Relaxed surfaces of Cr2GeC (P63/mmc)

Miller indices refer to the conventional cell with roughly a = 3.0 Å, c = 12.1 Å. A slab's termination, or an adsorbate's site, needn't be the most stable one. Unless it was free, the lattice is the bulk crystal's, which may come from another functional.

A (10-10) slab (8 C, 16 Cr and 8 Ge atoms), relaxed in r2SCAN:
32
Lattice="3.0242 0 0 0 12.0388 0 0 0 25.6291" pbc="T T F"
Ge 1.512 3.01 7.386
Cr 0 1.006 8.157
Cr 0 5.013 8.157
C 1.512 6.088 8.92
C 1.512 11.97 8.92
Ge 0 3.01 9.839
Cr 0 7.04 9.833
Cr 0 11.018 9.833
Ge 1.512 9.029 10.468
Cr 1.512 1.022 10.672
Cr 1.512 4.997 10.672
C 0 6.051 11.534
C 0 12.008 11.534
Ge 1.512 3.01 12.422
Cr 1.512 7.071 12.391
Cr 1.512 10.987 12.391
Cr 0 1.051 13.237
Cr 0 4.968 13.237
Ge 0 9.029 13.207
C 1.512 0.032 14.095
C 1.512 5.988 14.095
Cr 0 7.041 14.956
Cr 0 11.017 14.956
Ge 0 3.01 15.16
Cr 1.512 1.021 15.796
Cr 1.512 4.999 15.796
Ge 1.512 9.029 15.79
C 0 0.069 16.709
C 0 5.951 16.709
Cr 1.512 7.025 17.472
Cr 1.512 11.033 17.472
Ge 0 9.029 18.243

A (10-12) slab (10 C, 20 Cr and 10 Ge atoms), relaxed in r2SCAN:
40
Lattice="3.0242 0 0 0 13.129 0 0 0 26.3043" pbc="T T F"
Cr 0 3.572 7.332
Ge 0 1.143 7.917
Cr 1.512 12.106 8.103
C 1.512 4.34 8.327
C 0 10.815 8.45
Ge 0 7.419 8.774
Cr 1.512 9.516 8.894
Cr 0 4.98 9.508
Cr 1.512 2.751 9.602
Ge 1.512 0.279 10.335
Cr 0 11.225 10.491
C 0 3.389 10.766
C 1.512 9.942 10.834
Ge 1.512 6.572 11.016
Cr 0 8.676 11.22
Cr 0 1.776 11.954
Cr 1.512 4.026 11.953
Cr 1.512 10.272 12.828
Ge 0 12.396 12.793
C 1.512 2.384 13.151
C 0 8.948 13.15
Ge 0 5.501 13.507
Cr 1.512 7.625 13.472
Cr 1.512 0.743 14.348
Cr 0 2.992 14.347
Cr 0 9.221 15.08
Ge 1.512 11.325 15.284
C 0 1.38 15.535
C 1.512 7.955 15.466
Cr 0 6.672 15.809
Ge 1.512 4.49 15.965
Cr 1.512 2.018 16.699
Cr 0 12.918 16.793
Cr 1.512 8.38 17.407
Ge 0 10.478 17.525
C 0 7.081 17.849
C 1.512 0.429 17.974
Cr 1.512 5.791 18.197
Ge 0 3.625 18.384
Cr 0 1.197 18.969

A (10-11) slab (10 C, 20 Cr and 10 Ge atoms, net moment 0.1 μB), relaxed in r2SCAN with the first 17 atoms held:
40
Lattice="3.0242 0 0 1.5121 12.3204 0 0 0 27.9333" pbc="T T F"
Cr 1.512 11.836 11.414
Cr 1.512 5.583 11.841
C 3.024 10.65 12.049
Cr 3.024 3.397 12.258
Cr 1.512 9.464 12.685
Ge 3.024 7.338 13.116
C 1.512 4.212 13.329
Ge 3.024 1.085 13.542
Cr 3.024 11.279 13.973
Cr 3.024 5.026 14.4
C 1.512 10.093 14.609
Cr 1.512 2.84 14.818
Cr 3.024 8.907 15.244
Ge 1.512 6.781 15.675
C 3.024 3.655 15.888
Ge 1.512 0.528 16.101
Cr 1.512 10.723 16.532
Cr 3.024 4.409 7.405
Ge 3.024 2.083 8.343
C 1.512 5.354 8.257
Cr 3.024 12.311 8.932
Cr 3.024 6.103 9.359
C 1.512 11.12 9.487
Cr 1.512 3.915 9.744
Cr 3.024 9.999 10.193
Ge 1.512 7.921 10.415
C 3.024 4.775 10.801
Ge 1.512 1.63 10.927
Cr 1.512 4.464 16.936
C 3.024 9.558 17.142
Cr 3.024 2.26 17.414
Cr 1.512 8.366 17.778
Ge 3.024 6.263 18.184
C 1.512 3.103 18.453
Ge 3.024 0.011 18.667
Cr 3.024 10.245 18.941
Cr 3.024 3.99 19.418
C 1.512 9.174 19.673
Cr 3.024 7.942 20.229
Ge 1.512 5.821 20.596

A (20-23) slab (18 C, 36 Cr and 18 Ge atoms, net moment 0.2 μB), relaxed in r2SCAN with the first 25 atoms held:
72
Lattice="3.0242 0 0 1.5121 25.3272 0 0 0 26.7355" pbc="T T F"
C 3.024 22.89 11.4
Cr 1.512 4.8 11.925
Ge 3.024 13.223 11.919
Cr 1.512 21.646 11.912
C 1.512 16.355 12.022
Cr 3.024 2.582 12.12
Cr 1.512 11.064 12.132
Ge 3.024 19.487 12.126
C 3.024 9.82 12.645
Ge 3.024 0.153 13.163
Cr 1.512 8.576 13.157
Cr 3.024 17.057 13.17
C 1.512 3.285 13.267
Ge 3.024 6.417 13.371
Cr 1.512 14.84 13.365
Cr 3.024 23.321 13.377
C 1.512 22.077 13.89
Cr 3.024 3.987 14.415
Ge 1.512 12.41 14.408
Cr 3.024 20.833 14.402
C 3.024 15.542 14.512
Cr 1.512 1.77 14.609
Cr 3.024 10.252 14.622
Ge 1.512 18.674 14.616
C 1.512 9.007 15.135
Cr 3.024 4.015 7.392
Ge 3.024 1.595 8.106
C 1.512 4.892 8.323
Cr 3.024 24.776 8.526
Cr 1.512 16.302 8.613
C 1.512 23.523 8.966
Ge 1.512 13.917 9.386
Cr 3.024 5.541 9.488
C 3.024 17.153 9.548
Cr 3.024 22.301 9.539
Cr 1.512 3.333 9.679
Ge 1.512 20.229 9.673
Cr 3.024 11.788 9.759
C 1.512 10.534 10.151
Ge 1.512 0.946 10.619
Ge 1.512 7.259 10.733
Cr 3.024 9.352 10.738
Cr 1.512 17.866 10.678
C 3.024 4.094 10.808
Cr 3.024 15.627 10.916
Cr 1.512 24.133 10.953
Cr 3.024 7.765 15.581
Cr 1.512 16.257 15.626
C 3.024 2.475 15.745
Ge 3.024 24.681 15.729
Cr 1.512 22.577 15.805
Ge 1.512 5.618 15.907
Cr 3.024 14.031 15.882
C 3.024 21.338 16.32
Cr 1.512 3.213 16.848
Cr 1.512 20.082 16.814
Ge 3.024 11.665 16.87
Cr 1.512 9.595 16.992
C 1.512 14.753 17.009
Ge 3.024 17.936 17.041
Cr 3.024 0.981 17.136
C 3.024 8.382 17.566
Cr 1.512 7.128 18.001
Cr 3.024 15.548 18.047
Ge 1.512 23.94 18.149
C 1.512 1.737 18.248
Cr 3.024 21.841 18.163
Ge 3.024 4.985 18.397
C 1.512 20.702 18.78
Cr 3.024 2.597 19.18
Cr 3.024 19.423 19.211
Ge 1.512 17.274 19.382

A (20-21) slab (16 C, 32 Cr and 16 Ge atoms, net moment 0.7 μB), relaxed in r2SCAN with the first 28 atoms held:
64
Lattice="3.0242 0 0 1.5121 24.2197 0 0 0 26.4327" pbc="T T F"
Cr 1.512 16.462 11.046
Ge 1.512 2.331 11.265
C 3.024 11.402 11.373
Ge 1.512 20.472 11.482
Cr 1.512 6.341 11.701
Cr 3.024 0.263 11.918
C 3.024 17.386 12.024
Cr 1.512 10.29 12.13
Cr 3.024 4.211 12.347
Ge 1.512 14.299 12.567
C 3.024 23.37 12.675
Ge 3.024 8.221 12.784
Cr 1.512 18.309 13.003
Cr 3.024 12.231 13.22
C 1.512 5.134 13.326
Cr 1.512 22.258 13.432
Cr 3.024 16.179 13.649
Ge 3.024 2.048 13.868
C 1.512 11.119 13.977
Ge 3.024 20.189 14.085
Cr 3.024 6.058 14.305
Cr 3.024 24.199 14.522
C 1.512 17.103 14.628
Cr 3.024 10.006 14.734
Cr 1.512 3.928 14.951
Ge 3.024 14.016 15.17
C 1.512 23.087 15.279
Ge 1.512 7.938 15.387
Cr 3.024 4.69 7.428
Ge 1.512 14.864 7.57
Cr 3.024 12.77 8.12
C 1.512 5.727 8.171
Ge 3.024 2.486 8.629
Cr 3.024 16.794 8.555
C 1.512 11.622 8.774
Cr 3.024 6.589 9.181
Cr 1.512 0.474 9.435
C 1.512 17.769 9.449
Cr 3.024 10.577 9.584
Cr 1.512 4.454 9.805
Ge 1.512 8.522 10.028
Ge 3.024 14.59 9.991
C 1.512 23.548 10.085
Cr 3.024 18.601 10.479
Cr 1.512 12.524 10.63
C 3.024 5.427 10.755
Cr 3.024 22.515 10.913
Cr 3.024 18.04 15.598
Cr 1.512 11.973 15.746
C 3.024 4.834 15.927
Cr 3.024 21.98 16.021
Cr 1.512 15.908 16.19
Ge 1.512 1.805 16.463
C 3.024 10.943 16.574
Ge 1.512 19.933 16.659
Cr 1.512 5.789 16.822
Cr 1.512 23.978 16.974
Cr 1.512 9.796 17.238
C 3.024 16.754 17.214
Ge 3.024 7.711 17.813
C 3.024 22.991 17.817
Cr 1.512 17.746 18.095
Cr 1.512 21.822 18.508
Ge 3.024 19.723 19.065

A (0001) slab (8 C, 16 Cr and 8 Ge atoms, net moment 7.2 μB), relaxed in r2SCAN:
32
Lattice="3.0242 0 0 0 10.4761 0 0 0 26.3188" pbc="T T F"
Ge 1.512 0.619 7.075
Ge 0 8.846 7.147
Cr 0 1.621 9.133
Cr 1.512 4.36 9.112
Cr 0 7.152 9.136
Cr 1.512 9.614 9.303
C 1.512 2.585 10.105
C 0 5.289 10.076
C 1.512 7.906 10.274
C 0 10.45 10.299
Cr 0 3.497 11.106
Cr 1.512 6.12 11.139
Cr 1.512 0.895 11.251
Cr 0 8.727 11.315
Ge 1.512 4.381 13.085
Ge 0 1.748 13.167
Ge 0 6.986 13.152
Ge 1.512 9.619 13.234
Cr 0 3.489 15.003
Cr 1.512 6.133 15.068
Cr 1.512 0.882 15.18
Cr 0 8.735 15.213
C 1.512 2.668 16.045
C 0 5.212 16.02
C 0 0.051 16.243
C 1.512 7.823 16.214
Cr 1.512 4.376 17.016
Cr 0 1.914 17.183
Cr 0 6.859 17.186
Cr 1.512 9.598 17.207
Ge 0 3.608 19.172
Ge 1.512 5.857 19.244
